Relaxed structures from a DFT study of CHOH adsorbed on Si-terminated C49-TiSi2(021) (axes a < c < b)

They can include metastable forms and reference structures, such as a clean host or a free molecule. Learned potentials proposed many of the starting structures, and made any amorphous part.

A slab (CH2OSi60Ti30), relaxed in rev-vdW-DF2 with the first 50 atoms held:
94
Lattice="11.7086 0 0 -1.6479 11.592 0 0 0 22.5" pbc="T T F"
Si 1.822 2.099 6
Si 10.859 4.418 6
Si 8.188 6.736 6
Si 5.517 9.055 6
Si 2.845 11.373 6
Si 8.806 2.053 6.371
Si 6.135 4.371 6.371
Si 3.464 6.689 6.371
Si 0.793 9.008 6.371
Si 9.83 11.326 6.371
Ti 7.108 0.096 7.026
Ti 4.437 2.414 7.026
Ti 1.766 4.732 7.026
Ti -0.906 7.051 7.026
Ti 8.132 9.369 7.026
Ti 11.299 2.226 7.299
Ti 8.627 4.544 7.299
Ti 5.956 6.863 7.299
Ti 3.285 9.181 7.299
Ti 0.614 11.499 7.299
Si 9.6 0.269 7.954
Si 6.929 2.587 7.954
Si 4.258 4.906 7.954
Si 1.586 7.224 7.954
Si -1.085 9.543 7.954
Si 4.876 0.222 8.325
Si 2.205 2.541 8.325
Si -0.466 4.859 8.325
Si 8.571 7.177 8.325
Si 5.9 9.496 8.325
Si 0.732 0.844 9.162
Si 9.77 3.162 9.162
Si 7.098 5.481 9.162
Si 4.427 7.799 9.162
Si 1.756 10.117 9.162
Si 7.717 0.797 9.533
Si 5.045 3.115 9.533
Si 2.374 5.434 9.533
Si -0.297 7.752 9.533
Si 8.74 10.07 9.533
Ti 3.347 1.158 10.188
Ti 0.676 3.477 10.188
Ti 9.713 5.795 10.188
Ti 7.042 8.114 10.188
Ti 4.371 10.432 10.188
Ti 10.209 0.97 10.46
Ti 7.538 3.289 10.46
Ti 4.866 5.607 10.46
Ti 2.195 7.926 10.46
Ti -0.476 10.244 10.46
Si 5.851 1.341 11.149
Si 3.182 3.657 11.149
Si 0.501 5.971 11.139
Si 9.54 8.292 11.139
Si 6.868 10.611 11.136
Si 1.143 1.319 11.506
Si 10.188 3.635 11.506
Si 7.503 5.942 11.512
Si 4.82 8.288 11.476
Si 2.164 10.59 11.505
Si 8.704 1.949 12.33
Si 3.375 6.565 12.322
Si 0.698 8.889 12.323
Si 9.731 11.216 12.324
Si 6.049 4.258 12.404
Si 3.925 1.804 12.801
Si 1.264 4.139 12.825
Si 10.298 6.463 12.815
Si 7.637 8.792 12.816
Si 4.956 11.104 12.806
Ti 11.256 2.17 13.321
Ti 8.628 4.48 13.331
Ti 5.883 6.91 13.265
Ti 3.241 9.11 13.296
Ti 0.551 11.434 13.316
Ti 1.138 6.676 13.619
Ti 10.165 9.011 13.621
Ti 7.483 11.34 13.617
Ti 6.439 2.01 13.703
Ti 3.826 4.356 13.684
Si 5.824 9.415 14.349
Si 3.087 11.567 14.299
Si 2.118 2.422 14.352
Si -0.54 4.76 14.358
Si 8.495 7.078 14.395
Si 8.896 2.164 14.646
Si 3.586 6.807 14.633
Si 0.892 9.096 14.637
Si 9.909 11.43 14.639
Si 6.416 4.942 14.714
C 5.122 3.891 15.522
O 5.632 2.535 15.668
H 4.902 1.914 15.901
H 4.662 4.24 16.458

A slab (CH2OSi60Ti30), relaxed in rev-vdW-DF2 with the first 50 atoms held:
94
Lattice="11.7086 0 0 -1.6479 11.592 0 0 0 22.5" pbc="T T F"
Si 1.822 2.099 6
Si 10.859 4.418 6
Si 8.188 6.736 6
Si 5.517 9.055 6
Si 2.845 11.373 6
Si 8.806 2.053 6.371
Si 6.135 4.371 6.371
Si 3.464 6.689 6.371
Si 0.793 9.008 6.371
Si 9.83 11.326 6.371
Ti 7.108 0.096 7.026
Ti 4.437 2.414 7.026
Ti 1.766 4.732 7.026
Ti -0.906 7.051 7.026
Ti 8.132 9.369 7.026
Ti 11.299 2.226 7.299
Ti 8.627 4.544 7.299
Ti 5.956 6.863 7.299
Ti 3.285 9.181 7.299
Ti 0.614 11.499 7.299
Si 9.6 0.269 7.954
Si 6.929 2.587 7.954
Si 4.258 4.906 7.954
Si 1.586 7.224 7.954
Si -1.085 9.543 7.954
Si 4.876 0.222 8.325
Si 2.205 2.541 8.325
Si -0.466 4.859 8.325
Si 8.571 7.177 8.325
Si 5.9 9.496 8.325
Si 0.732 0.844 9.162
Si 9.77 3.162 9.162
Si 7.098 5.481 9.162
Si 4.427 7.799 9.162
Si 1.756 10.117 9.162
Si 7.717 0.797 9.533
Si 5.045 3.115 9.533
Si 2.374 5.434 9.533
Si -0.297 7.752 9.533
Si 8.74 10.07 9.533
Ti 3.347 1.158 10.188
Ti 0.676 3.477 10.188
Ti 9.713 5.795 10.188
Ti 7.042 8.114 10.188
Ti 4.371 10.432 10.188
Ti 10.209 0.97 10.46
Ti 7.538 3.289 10.46
Ti 4.866 5.607 10.46
Ti 2.195 7.926 10.46
Ti -0.476 10.244 10.46
Si 5.844 1.337 11.137
Si 3.18 3.656 11.13
Si 0.497 5.974 11.146
Si 9.539 8.296 11.132
Si 6.864 10.613 11.134
Si 1.147 1.308 11.5
Si 10.152 3.603 11.483
Si 7.505 5.957 11.502
Si 4.844 8.282 11.512
Si 2.173 10.593 11.514
Si 8.702 1.932 12.332
Si 6.033 4.264 12.32
Si 3.374 6.593 12.328
Si 0.707 8.896 12.329
Si 9.738 11.207 12.322
Si 3.929 1.827 12.816
Si 1.277 4.142 12.789
Si 10.282 6.472 12.808
Si 7.621 8.792 12.796
Si 4.951 11.102 12.814
Ti 11.269 2.148 13.314
Ti 8.554 4.501 13.319
Ti 5.922 6.813 13.322
Ti 3.247 9.13 13.343
Ti 0.568 11.448 13.328
Ti 6.464 2.054 13.615
Ti 3.79 4.373 13.604
Ti 10.158 9.003 13.613
Ti 7.489 11.328 13.612
Ti 1.128 6.686 13.674
Si 11.035 4.589 14.263
Si 4.796 0.134 14.37
Si 2.118 2.438 14.361
Si 8.456 7.111 14.356
Si 5.829 9.406 14.366
Si 8.913 2.167 14.65
Si 6.215 4.473 14.637
Si 3.586 6.795 14.636
Si 0.881 9.12 14.638
Si 9.918 11.42 14.639
C 0.06 5.621 15.593
H -0.574 6.397 16.041
H 1.568 4.508 16.096
O 1.038 5.245 16.48

A slab (CH2OSi60Ti30), relaxed in rev-vdW-DF2 with the first 50 atoms held:
94
Lattice="11.7086 0 0 -1.6479 11.592 0 0 0 22.5" pbc="T T F"
Si 1.822 2.099 6
Si 10.859 4.418 6
Si 8.188 6.736 6
Si 5.517 9.055 6
Si 2.845 11.373 6
Si 8.806 2.053 6.371
Si 6.135 4.371 6.371
Si 3.464 6.689 6.371
Si 0.793 9.008 6.371
Si 9.83 11.326 6.371
Ti 7.108 0.096 7.026
Ti 4.437 2.414 7.026
Ti 1.766 4.732 7.026
Ti -0.906 7.051 7.026
Ti 8.132 9.369 7.026
Ti 11.299 2.226 7.299
Ti 8.627 4.544 7.299
Ti 5.956 6.863 7.299
Ti 3.285 9.181 7.299
Ti 0.614 11.499 7.299
Si 9.6 0.269 7.954
Si 6.929 2.587 7.954
Si 4.258 4.906 7.954
Si 1.586 7.224 7.954
Si -1.085 9.543 7.954
Si 4.876 0.222 8.325
Si 2.205 2.541 8.325
Si -0.466 4.859 8.325
Si 8.571 7.177 8.325
Si 5.9 9.496 8.325
Si 0.732 0.844 9.162
Si 9.77 3.162 9.162
Si 7.098 5.481 9.162
Si 4.427 7.799 9.162
Si 1.756 10.117 9.162
Si 7.717 0.797 9.533
Si 5.045 3.115 9.533
Si 2.374 5.434 9.533
Si -0.297 7.752 9.533
Si 8.74 10.07 9.533
Ti 3.347 1.158 10.188
Ti 0.676 3.477 10.188
Ti 9.713 5.795 10.188
Ti 7.042 8.114 10.188
Ti 4.371 10.432 10.188
Ti 10.209 0.97 10.46
Ti 7.538 3.289 10.46
Ti 4.866 5.607 10.46
Ti 2.195 7.926 10.46
Ti -0.476 10.244 10.46
Si 5.846 1.336 11.133
Si 3.175 3.659 11.145
Si 9.537 8.29 11.141
Si 6.869 10.61 11.14
Si 0.511 5.976 11.151
Si 1.144 1.321 11.511
Si 10.181 3.64 11.509
Si 7.517 5.952 11.506
Si 4.834 8.262 11.51
Si 2.148 10.607 11.474
Si 8.709 1.944 12.325
Si 6.028 4.264 12.33
Si 0.702 8.883 12.325
Si 9.734 11.21 12.323
Si 3.382 6.58 12.402
Si 3.94 1.825 12.792
Si 1.254 4.131 12.813
Si 10.304 6.457 12.826
Si 7.623 8.781 12.82
Si 4.964 11.109 12.814
Ti 11.238 2.164 13.323
Ti 8.582 4.491 13.327
Ti 5.959 6.797 13.331
Ti 3.208 9.231 13.257
Ti 0.569 11.429 13.3
Ti 6.461 2.061 13.613
Ti 10.175 8.996 13.619
Ti 7.488 11.329 13.622
Ti 3.77 4.325 13.677
Ti 1.168 6.67 13.693
Si 4.798 0.143 14.347
Si 2.079 2.305 14.282
Si -0.553 4.746 14.358
Si 8.501 7.079 14.358
Si 5.806 9.393 14.398
Si 8.884 2.155 14.642
Si 6.223 4.482 14.646
Si 0.913 9.123 14.635
Si 9.918 11.411 14.638
Si 3.77 7.27 14.712
C 2.481 6.203 15.523
O 2.926 4.82 15.656
H 3.543 4.713 16.409
H 1.978 6.544 16.439

A slab (CH2OSi60Ti30), relaxed in rev-vdW-DF2 with the first 50 atoms held:
94
Lattice="11.7086 0 0 -1.6479 11.592 0 0 0 22.5" pbc="T T F"
Si 1.822 2.099 6
Si 10.859 4.418 6
Si 8.188 6.736 6
Si 5.517 9.055 6
Si 2.845 11.373 6
Si 8.806 2.053 6.371
Si 6.135 4.371 6.371
Si 3.464 6.689 6.371
Si 0.793 9.008 6.371
Si 9.83 11.326 6.371
Ti 7.108 0.096 7.026
Ti 4.437 2.414 7.026
Ti 1.766 4.732 7.026
Ti -0.906 7.051 7.026
Ti 8.132 9.369 7.026
Ti 11.299 2.226 7.299
Ti 8.627 4.544 7.299
Ti 5.956 6.863 7.299
Ti 3.285 9.181 7.299
Ti 0.614 11.499 7.299
Si 9.6 0.269 7.954
Si 6.929 2.587 7.954
Si 4.258 4.906 7.954
Si 1.586 7.224 7.954
Si -1.085 9.543 7.954
Si 4.876 0.222 8.325
Si 2.205 2.541 8.325
Si -0.466 4.859 8.325
Si 8.571 7.177 8.325
Si 5.9 9.496 8.325
Si 0.732 0.844 9.162
Si 9.77 3.162 9.162
Si 7.098 5.481 9.162
Si 4.427 7.799 9.162
Si 1.756 10.117 9.162
Si 7.717 0.797 9.533
Si 5.045 3.115 9.533
Si 2.374 5.434 9.533
Si -0.297 7.752 9.533
Si 8.74 10.07 9.533
Ti 3.347 1.158 10.188
Ti 0.676 3.477 10.188
Ti 9.713 5.795 10.188
Ti 7.042 8.114 10.188
Ti 4.371 10.432 10.188
Ti 10.209 0.97 10.46
Ti 7.538 3.289 10.46
Ti 4.866 5.607 10.46
Ti 2.195 7.926 10.46
Ti -0.476 10.244 10.46
Si 5.848 1.335 11.134
Si 3.171 3.658 11.133
Si 9.541 8.293 11.136
Si 6.868 10.61 11.137
Si 0.501 5.971 11.176
Si 1.153 1.315 11.488
Si 10.145 3.603 11.475
Si 7.49 5.961 11.492
Si 4.831 8.277 11.512
Si 2.168 10.586 11.505
Si 8.701 1.936 12.336
Si 6.019 4.264 12.318
Si 3.348 6.593 12.342
Si 0.714 8.886 12.348
Si 9.738 11.206 12.307
Si 3.941 1.831 12.793
Si 1.264 4.118 12.787
Si 10.29 6.463 12.809
Si 7.629 8.79 12.815
Si 4.958 11.109 12.812
Ti 11.278 2.131 13.283
Ti 8.527 4.52 13.301
Ti 5.915 6.82 13.325
Ti 0.568 11.477 13.299
Ti 3.238 9.142 13.35
Ti 6.473 2.067 13.615
Ti 3.788 4.369 13.614
Ti 10.172 9.02 13.603
Ti 7.494 11.336 13.614
Ti 1.093 6.662 13.779
Si 2.151 2.414 14.347
Si 10.907 4.475 14.283
Si 4.808 0.146 14.363
Si 8.493 7.087 14.363
Si 5.833 9.411 14.367
Si 6.203 4.486 14.636
Si 3.581 6.804 14.649
Si 0.898 9.209 14.646
Si 9.921 11.43 14.619
Si 8.934 2.205 14.653
C 0.352 5.31 15.421
H -0.697 6.973 15.724
O 0.216 6.622 15.892
H 1.136 4.782 15.968

A slab (CH2OSi60Ti30), relaxed in rev-vdW-DF2 with the first 50 atoms held:
94
Lattice="11.7086 0 0 -1.6479 11.592 0 0 0 22.5" pbc="T T F"
Si 1.822 2.099 6
Si 10.859 4.418 6
Si 8.188 6.736 6
Si 5.517 9.055 6
Si 2.845 11.373 6
Si 8.806 2.053 6.371
Si 6.135 4.371 6.371
Si 3.464 6.689 6.371
Si 0.793 9.008 6.371
Si 9.83 11.326 6.371
Ti 7.108 0.096 7.026
Ti 4.437 2.414 7.026
Ti 1.766 4.732 7.026
Ti -0.906 7.051 7.026
Ti 8.132 9.369 7.026
Ti 11.299 2.226 7.299
Ti 8.627 4.544 7.299
Ti 5.956 6.863 7.299
Ti 3.285 9.181 7.299
Ti 0.614 11.499 7.299
Si 9.6 0.269 7.954
Si 6.929 2.587 7.954
Si 4.258 4.906 7.954
Si 1.586 7.224 7.954
Si -1.085 9.543 7.954
Si 4.876 0.222 8.325
Si 2.205 2.541 8.325
Si -0.466 4.859 8.325
Si 8.571 7.177 8.325
Si 5.9 9.496 8.325
Si 0.732 0.844 9.162
Si 9.77 3.162 9.162
Si 7.098 5.481 9.162
Si 4.427 7.799 9.162
Si 1.756 10.117 9.162
Si 7.717 0.797 9.533
Si 5.045 3.115 9.533
Si 2.374 5.434 9.533
Si -0.297 7.752 9.533
Si 8.74 10.07 9.533
Ti 3.347 1.158 10.188
Ti 0.676 3.477 10.188
Ti 9.713 5.795 10.188
Ti 7.042 8.114 10.188
Ti 4.371 10.432 10.188
Ti 10.209 0.97 10.46
Ti 7.538 3.289 10.46
Ti 4.866 5.607 10.46
Ti 2.195 7.926 10.46
Ti -0.476 10.244 10.46
Si 5.842 1.336 11.139
Si 3.173 3.665 11.149
Si 0.504 5.981 11.15
Si 9.539 8.293 11.136
Si 6.867 10.612 11.139
Si 1.145 1.317 11.506
Si 10.18 3.632 11.505
Si 7.527 5.939 11.476
Si 4.827 8.265 11.511
Si 2.165 10.598 11.506
Si 8.702 1.941 12.323
Si 6.025 4.265 12.322
Si 0.704 8.891 12.33
Si 9.735 11.213 12.324
Si 3.365 6.588 12.404
Si 3.92 1.834 12.825
Si 1.233 4.139 12.802
Si 10.296 6.47 12.806
Si 7.63 8.799 12.816
Si 4.949 11.105 12.816
Ti 11.242 2.154 13.316
Ti 8.563 4.49 13.295
Ti 6.013 6.797 13.264
Ti 3.221 9.173 13.33
Ti 0.564 11.449 13.321
Ti 6.449 2.067 13.618
Ti 10.174 9.005 13.616
Ti 7.491 11.332 13.621
Ti 3.775 4.402 13.685
Ti 1.085 6.658 13.703
Si 11.017 4.684 14.299
Si 8.501 7.091 14.349
Si 4.788 0.135 14.358
Si 2.101 2.435 14.352
Si 5.814 9.405 14.395
Si 8.879 2.161 14.637
Si 6.235 4.508 14.632
Si 0.89 9.112 14.645
Si 9.921 11.418 14.639
Si 3.987 7.05 14.713
C 3.131 5.62 15.521
O 1.716 5.936 15.672
H 1.205 5.126 15.904
H 3.543 5.217 16.457
